Relaxed structures from a DFT study of MoHCp2 adsorbed on Mo(111)

They can include metastable forms and reference structures, such as a clean host or a free molecule. Learned potentials proposed many of the starting structures, and made any amorphous part.

A slab (C10H11Mo109), relaxed in rev-vdW-DF2 with the first 54 atoms held:
130
Lattice="13.3588 0 0 -6.6794 11.5691 0 0 0 27.5" pbc="T T F"
Mo 0 2.571 6
Mo 4.453 2.571 6
Mo 8.906 2.571 6
Mo -2.226 6.427 6
Mo 2.227 6.427 6
Mo 6.679 6.427 6
Mo -4.453 10.284 6
Mo 0 10.284 6
Mo 4.453 10.284 6
Mo 2.227 1.286 6.909
Mo 6.679 1.286 6.909
Mo 11.132 1.286 6.909
Mo 0 5.142 6.909
Mo 4.453 5.142 6.909
Mo 8.906 5.142 6.909
Mo -2.226 8.998 6.909
Mo 2.226 8.998 6.909
Mo 6.679 8.998 6.909
Mo 0 0 7.818
Mo 4.453 0 7.818
Mo 8.906 0 7.818
Mo -2.227 3.856 7.818
Mo 2.226 3.856 7.818
Mo 6.679 3.856 7.818
Mo -4.453 7.713 7.818
Mo 0 7.713 7.818
Mo 4.453 7.713 7.818
Mo 0 2.571 8.727
Mo 4.453 2.571 8.727
Mo 8.906 2.571 8.727
Mo -2.226 6.427 8.727
Mo 2.227 6.427 8.727
Mo 6.679 6.427 8.727
Mo -4.453 10.284 8.727
Mo 0 10.284 8.727
Mo 4.453 10.284 8.727
Mo 2.227 1.286 9.636
Mo 6.679 1.286 9.636
Mo 11.132 1.286 9.636
Mo 0 5.142 9.636
Mo 4.453 5.142 9.636
Mo 8.906 5.142 9.636
Mo -2.226 8.998 9.636
Mo 2.226 8.998 9.636
Mo 6.679 8.998 9.636
Mo 0 0 10.545
Mo 4.453 0 10.545
Mo 8.906 0 10.545
Mo -2.227 3.856 10.545
Mo 2.226 3.856 10.545
Mo 6.679 3.856 10.545
Mo -4.453 7.713 10.545
Mo 0 7.713 10.545
Mo 4.453 7.713 10.545
Mo 8.908 2.572 11.448
Mo 0.005 2.585 11.471
Mo 4.448 2.583 11.465
Mo -2.222 6.423 11.466
Mo 2.225 6.427 11.462
Mo 6.673 6.423 11.473
Mo -4.456 10.285 11.47
Mo 0.007 10.276 11.467
Mo 4.448 10.279 11.477
Mo 2.224 1.281 12.387
Mo 6.679 1.281 12.382
Mo 11.139 1.284 12.388
Mo 0.014 5.149 12.376
Mo 8.901 5.135 12.39
Mo 4.448 5.15 12.369
Mo -2.23 8.997 12.387
Mo 2.229 9.005 12.398
Mo 6.688 9.004 12.403
Mo 4.465 0.002 13.292
Mo 13.353 0.005 13.29
Mo -2.208 3.864 13.291
Mo 2.221 3.888 13.313
Mo 6.671 3.861 13.299
Mo 0.001 7.682 13.301
Mo 4.455 7.7 13.322
Mo 8.899 7.694 13.289
Mo 2.224 11.567 13.283
Mo 4.434 2.567 14.223
Mo 8.911 2.559 14.218
Mo -2.216 6.431 14.214
Mo 2.26 6.47 14.164
Mo 0.011 2.59 14.258
Mo 6.641 6.441 14.251
Mo -0.012 10.239 14.261
Mo 4.452 10.231 14.263
Mo -4.426 10.286 14.273
Mo 2.239 1.285 15.018
Mo 6.674 1.285 14.998
Mo 11.128 1.294 15.012
Mo 8.909 5.107 15.016
Mo -2.241 8.989 15.011
Mo 6.703 9.004 15.02
Mo 4.485 5.13 15.12
Mo 2.23 9.053 15.056
Mo -0.033 5.117 15.154
Mo 4.47 0.001 15.74
Mo 8.886 0.039 15.739
Mo 0.007 0.055 15.72
Mo -4.428 7.698 15.719
Mo 2.263 3.828 15.818
Mo 6.665 3.822 15.767
Mo 11.046 3.803 15.801
Mo 0.009 7.742 15.925
Mo 4.461 7.748 16.109
H 5.109 4.433 16.743
Mo 2.178 6.496 16.691
C -0.767 4.931 17.249
C 0.661 4.676 17.631
C -0.981 6.359 17.578
H -1.491 4.192 17.718
H -1.98 6.779 17.695
H 0.97 3.636 17.849
H 6.685 9.2 17.772
H 6.582 6.498 17.939
C 5.781 8.599 17.881
C 5.738 7.178 18.022
C 4.454 9.099 18.029
H 4.154 10.143 17.983
C 4.4 6.802 18.334
C 0.181 6.867 18.259
C 3.596 7.991 18.331
C 1.136 5.783 18.453
H 4.087 5.793 18.598
H 2.566 8.092 18.675
H 0.17 7.779 18.859
H 1.79 5.675 19.322

A slab (C10H11Mo109), relaxed in rev-vdW-DF2 with the first 54 atoms held:
130
Lattice="13.3588 0 0 -6.6794 11.5691 0 0 0 27.5" pbc="T T F"
Mo 0 2.571 6
Mo 4.453 2.571 6
Mo 8.906 2.571 6
Mo -2.226 6.427 6
Mo 2.227 6.427 6
Mo 6.679 6.427 6
Mo -4.453 10.284 6
Mo 0 10.284 6
Mo 4.453 10.284 6
Mo 2.227 1.286 6.909
Mo 6.679 1.286 6.909
Mo 11.132 1.286 6.909
Mo 0 5.142 6.909
Mo 4.453 5.142 6.909
Mo 8.906 5.142 6.909
Mo -2.226 8.998 6.909
Mo 2.226 8.998 6.909
Mo 6.679 8.998 6.909
Mo 0 0 7.818
Mo 4.453 0 7.818
Mo 8.906 0 7.818
Mo -2.227 3.856 7.818
Mo 2.226 3.856 7.818
Mo 6.679 3.856 7.818
Mo -4.453 7.713 7.818
Mo 0 7.713 7.818
Mo 4.453 7.713 7.818
Mo 0 2.571 8.727
Mo 4.453 2.571 8.727
Mo 8.906 2.571 8.727
Mo -2.226 6.427 8.727
Mo 2.227 6.427 8.727
Mo 6.679 6.427 8.727
Mo -4.453 10.284 8.727
Mo 0 10.284 8.727
Mo 4.453 10.284 8.727
Mo 2.227 1.286 9.636
Mo 6.679 1.286 9.636
Mo 11.132 1.286 9.636
Mo 0 5.142 9.636
Mo 4.453 5.142 9.636
Mo 8.906 5.142 9.636
Mo -2.226 8.998 9.636
Mo 2.226 8.998 9.636
Mo 6.679 8.998 9.636
Mo 0 0 10.545
Mo 4.453 0 10.545
Mo 8.906 0 10.545
Mo -2.227 3.856 10.545
Mo 2.226 3.856 10.545
Mo 6.679 3.856 10.545
Mo -4.453 7.713 10.545
Mo 0 7.713 10.545
Mo 4.453 7.713 10.545
Mo -0.004 2.576 11.443
Mo 4.446 2.572 11.47
Mo 8.912 2.57 11.469
Mo -2.22 6.421 11.473
Mo 2.218 6.422 11.476
Mo 6.679 6.425 11.468
Mo -4.453 10.29 11.46
Mo 0.001 10.282 11.454
Mo 4.452 10.289 11.462
Mo 2.222 1.291 12.395
Mo 6.679 1.284 12.392
Mo 11.141 1.289 12.398
Mo 0.002 5.137 12.409
Mo 4.459 5.147 12.401
Mo 8.9 5.146 12.399
Mo -2.223 8.993 12.391
Mo 2.227 8.993 12.39
Mo 6.68 8.995 12.383
Mo 0.003 0.005 13.277
Mo 4.447 0.002 13.287
Mo 8.911 0 13.284
Mo 6.681 3.843 13.283
Mo 2.227 3.858 13.312
Mo 11.13 3.855 13.307
Mo -4.437 7.716 13.289
Mo 0.002 7.702 13.294
Mo 4.442 7.713 13.292
Mo 0.001 2.601 14.208
Mo 4.419 2.585 14.238
Mo 8.939 2.584 14.234
Mo -4.468 10.282 14.244
Mo 4.48 10.284 14.248
Mo -2.229 6.372 14.255
Mo 2.231 6.378 14.256
Mo 6.685 6.455 14.261
Mo 0.004 10.288 14.256
Mo 6.679 1.278 15.008
Mo 4.473 5.158 15.019
Mo 8.895 5.153 15.01
Mo -2.22 8.992 15.008
Mo 2.231 8.995 15.009
Mo 6.681 8.991 15.016
Mo 2.255 1.268 15.05
Mo 11.108 1.262 15.05
Mo -0.006 5.173 15.075
Mo 6.691 3.824 15.706
Mo -0.004 7.743 15.738
Mo -4.441 7.762 15.729
Mo 4.443 7.764 15.734
Mo -2.222 11.543 15.745
Mo 2.219 11.546 15.742
Mo 6.699 11.524 15.852
Mo 11.085 3.82 16.1
Mo 2.257 3.852 16.099
Mo 0.012 2.458 16.645
H -0.109 0.836 17.58
H 4.865 4.672 17.704
H 8.385 3.425 17.769
C 3.822 4.372 17.824
H 9.414 5.928 17.826
C 9.436 3.688 17.899
C 9.987 5.004 17.906
H 2.765 6.358 17.912
H 3.938 2.137 17.995
C 3.339 3.043 18.009
C 2.727 5.274 18
C 10.472 2.762 18.159
C -1.98 4.907 18.166
H 10.371 1.687 18.28
C 1.942 3.13 18.319
C -1.667 3.508 18.319
C 1.577 4.52 18.327
H -1.306 5.749 18.295
H 0.613 4.937 18.596
H 1.351 2.282 18.688
H -0.77 3.097 18.799

A slab (C10H11Mo109), relaxed in rev-vdW-DF2 with the first 54 atoms held:
130
Lattice="13.3588 0 0 -6.6794 11.5691 0 0 0 27.5" pbc="T T F"
Mo 0 2.571 6
Mo 4.453 2.571 6
Mo 8.906 2.571 6
Mo -2.226 6.427 6
Mo 2.227 6.427 6
Mo 6.679 6.427 6
Mo -4.453 10.284 6
Mo 0 10.284 6
Mo 4.453 10.284 6
Mo 2.227 1.286 6.909
Mo 6.679 1.286 6.909
Mo 11.132 1.286 6.909
Mo 0 5.142 6.909
Mo 4.453 5.142 6.909
Mo 8.906 5.142 6.909
Mo -2.226 8.998 6.909
Mo 2.226 8.998 6.909
Mo 6.679 8.998 6.909
Mo 0 0 7.818
Mo 4.453 0 7.818
Mo 8.906 0 7.818
Mo -2.227 3.856 7.818
Mo 2.226 3.856 7.818
Mo 6.679 3.856 7.818
Mo -4.453 7.713 7.818
Mo 0 7.713 7.818
Mo 4.453 7.713 7.818
Mo 0 2.571 8.727
Mo 4.453 2.571 8.727
Mo 8.906 2.571 8.727
Mo -2.226 6.427 8.727
Mo 2.227 6.427 8.727
Mo 6.679 6.427 8.727
Mo -4.453 10.284 8.727
Mo 0 10.284 8.727
Mo 4.453 10.284 8.727
Mo 2.227 1.286 9.636
Mo 6.679 1.286 9.636
Mo 11.132 1.286 9.636
Mo 0 5.142 9.636
Mo 4.453 5.142 9.636
Mo 8.906 5.142 9.636
Mo -2.226 8.998 9.636
Mo 2.226 8.998 9.636
Mo 6.679 8.998 9.636
Mo 0 0 10.545
Mo 4.453 0 10.545
Mo 8.906 0 10.545
Mo -2.227 3.856 10.545
Mo 2.226 3.856 10.545
Mo 6.679 3.856 10.545
Mo -4.453 7.713 10.545
Mo 0 7.713 10.545
Mo 4.453 7.713 10.545
Mo 0 2.572 11.471
Mo 4.457 2.569 11.473
Mo 8.895 2.562 11.466
Mo -2.224 6.434 11.462
Mo 2.227 6.431 11.466
Mo 6.68 6.426 11.454
Mo -4.447 10.282 11.474
Mo -0.004 10.287 11.45
Mo 4.444 10.283 11.466
Mo 2.216 1.294 12.404
Mo 6.679 1.282 12.407
Mo 11.136 1.284 12.392
Mo 0.002 5.134 12.382
Mo 4.455 5.145 12.395
Mo 8.909 5.136 12.386
Mo -2.226 8.995 12.398
Mo 2.22 9 12.373
Mo 6.676 8.996 12.391
Mo 4.448 0.008 13.317
Mo 2.247 3.86 13.295
Mo 6.678 3.852 13.292
Mo 11.121 3.854 13.289
Mo -4.451 7.712 13.285
Mo 0.017 7.724 13.283
Mo 4.438 7.72 13.276
Mo 2.213 11.541 13.302
Mo -6.673 11.557 13.283
Mo -2.2 6.423 14.249
Mo 2.229 6.445 14.246
Mo 6.672 6.43 14.239
Mo -0.025 10.297 14.203
Mo 4.444 10.276 14.206
Mo 4.457 2.525 14.258
Mo 8.915 2.537 14.262
Mo -0.01 2.58 14.279
Mo -4.413 10.308 14.253
Mo 2.21 1.296 15.024
Mo 11.146 1.288 15.007
Mo 0.004 5.126 15.008
Mo 8.913 5.136 15.002
Mo 4.464 5.166 15.027
Mo -2.263 8.979 15.05
Mo 6.686 8.99 15.007
Mo 6.683 1.326 15.071
Mo 2.272 8.969 15.161
Mo 2.234 3.898 15.726
Mo 6.696 3.882 15.743
Mo 11.114 3.869 15.739
Mo 8.903 7.682 15.737
Mo 6.65 11.563 15.72
Mo -0.064 7.619 15.824
Mo 4.509 7.741 15.835
Mo 8.907 0.003 15.853
Mo -2.222 11.553 16.109
Mo -0.018 10.181 16.674
H -0.175 8.522 17.526
C 2.915 8.533 17.485
C 2.224 9.866 17.512
H 2.24 1.418 17.776
H 2.354 7.647 17.793
C 3.155 0.833 17.881
C 4.284 8.766 17.929
C 3.26 10.843 17.879
C 4.474 1.359 18.026
H 4.752 2.409 17.968
H -4.29 10.291 17.972
C -3.453 10.983 18.031
C 4.467 10.152 18.115
H 1.297 9.835 18.182
C 5.351 0.274 18.338
H 9.737 0.283 18.258
H 4.953 8.002 18.345
C -2.104 10.636 18.348
H 5.395 10.616 18.455
H 6.391 0.389 18.651
H -1.772 9.651 18.673

A slab (C10H11Mo109), relaxed in rev-vdW-DF2 with the first 54 atoms held:
130
Lattice="13.3588 0 0 -6.6794 11.5691 0 0 0 27.5" pbc="T T F"
Mo 0 2.571 6
Mo 4.453 2.571 6
Mo 8.906 2.571 6
Mo -2.226 6.427 6
Mo 2.227 6.427 6
Mo 6.679 6.427 6
Mo -4.453 10.284 6
Mo 0 10.284 6
Mo 4.453 10.284 6
Mo 2.227 1.286 6.909
Mo 6.679 1.286 6.909
Mo 11.132 1.286 6.909
Mo 0 5.142 6.909
Mo 4.453 5.142 6.909
Mo 8.906 5.142 6.909
Mo -2.226 8.998 6.909
Mo 2.226 8.998 6.909
Mo 6.679 8.998 6.909
Mo 0 0 7.818
Mo 4.453 0 7.818
Mo 8.906 0 7.818
Mo -2.227 3.856 7.818
Mo 2.226 3.856 7.818
Mo 6.679 3.856 7.818
Mo -4.453 7.713 7.818
Mo 0 7.713 7.818
Mo 4.453 7.713 7.818
Mo 0 2.571 8.727
Mo 4.453 2.571 8.727
Mo 8.906 2.571 8.727
Mo -2.226 6.427 8.727
Mo 2.227 6.427 8.727
Mo 6.679 6.427 8.727
Mo -4.453 10.284 8.727
Mo 0 10.284 8.727
Mo 4.453 10.284 8.727
Mo 2.227 1.286 9.636
Mo 6.679 1.286 9.636
Mo 11.132 1.286 9.636
Mo 0 5.142 9.636
Mo 4.453 5.142 9.636
Mo 8.906 5.142 9.636
Mo -2.226 8.998 9.636
Mo 2.226 8.998 9.636
Mo 6.679 8.998 9.636
Mo 0 0 10.545
Mo 4.453 0 10.545
Mo 8.906 0 10.545
Mo -2.227 3.856 10.545
Mo 2.226 3.856 10.545
Mo 6.679 3.856 10.545
Mo -4.453 7.713 10.545
Mo 0 7.713 10.545
Mo 4.453 7.713 10.545
Mo 0.002 2.569 11.471
Mo 4.451 2.568 11.462
Mo 8.898 2.573 11.477
Mo -2.23 6.426 11.469
Mo 2.233 6.426 11.464
Mo 6.675 6.42 11.466
Mo -4.45 10.294 11.471
Mo -0.001 10.293 11.468
Mo 4.458 10.284 11.457
Mo 2.215 1.286 12.384
Mo 6.686 1.288 12.375
Mo 11.129 1.289 12.397
Mo -0.013 5.144 12.39
Mo 4.456 5.128 12.354
Mo 8.911 5.142 12.392
Mo -2.224 8.993 12.391
Mo 2.233 9.009 12.381
Mo 6.686 9.002 12.381
Mo 0.008 0.011 13.298
Mo 4.474 0.015 13.31
Mo 8.896 0.012 13.278
Mo 6.663 3.837 13.313
Mo 11.132 3.843 13.302
Mo 2.234 3.856 13.297
Mo -4.455 7.719 13.29
Mo 0.012 7.717 13.282
Mo 4.458 7.685 13.296
Mo 4.447 2.539 14.145
Mo 2.22 6.42 14.194
Mo 6.693 6.415 14.2
Mo -0.002 10.297 14.203
Mo 4.464 10.287 14.231
Mo 0.025 2.602 14.283
Mo 8.87 2.58 14.266
Mo -2.225 6.418 14.286
Mo -4.417 10.299 14.26
Mo 11.117 1.279 15.024
Mo 8.893 5.149 15.031
Mo 0.008 5.169 15.026
Mo -2.214 8.98 15.008
Mo 2.253 8.992 15.002
Mo 6.682 8.994 15.002
Mo 2.202 1.268 15.094
Mo 4.439 5.125 15.115
Mo 6.723 1.251 15.19
Mo 11.132 3.845 15.741
Mo 0.006 7.715 15.732
Mo 8.887 7.719 15.736
Mo 4.484 7.79 15.763
Mo 2.257 11.497 15.821
Mo 6.654 11.564 15.757
Mo 2.232 3.933 15.883
Mo 6.626 3.989 15.895
Mo -2.217 11.525 15.894
Mo 4.443 2.473 16.751
H 3.111 1.036 16.888
C 3.594 5.394 17.295
C 5.096 5.441 17.298
C 5.986 0.794 17.538
C 7.482 0.884 17.489
H 3.039 6.327 17.481
H 5.584 6.399 17.566
H 7.971 1.812 17.799
C -1.001 10.966 17.89
C 1.307 11.15 17.912
C 3.199 4.158 18.029
C 5.549 4.204 18.02
C 0.21 10.279 18.096
H 5.521 1.556 18.23
H -1.964 10.629 18.291
H 2.306 10.967 18.328
H 0.293 9.242 18.429
H 2.219 4.056 18.514
H 6.516 4.171 18.541
C 4.38 3.565 18.627
H 4.387 3.019 19.571
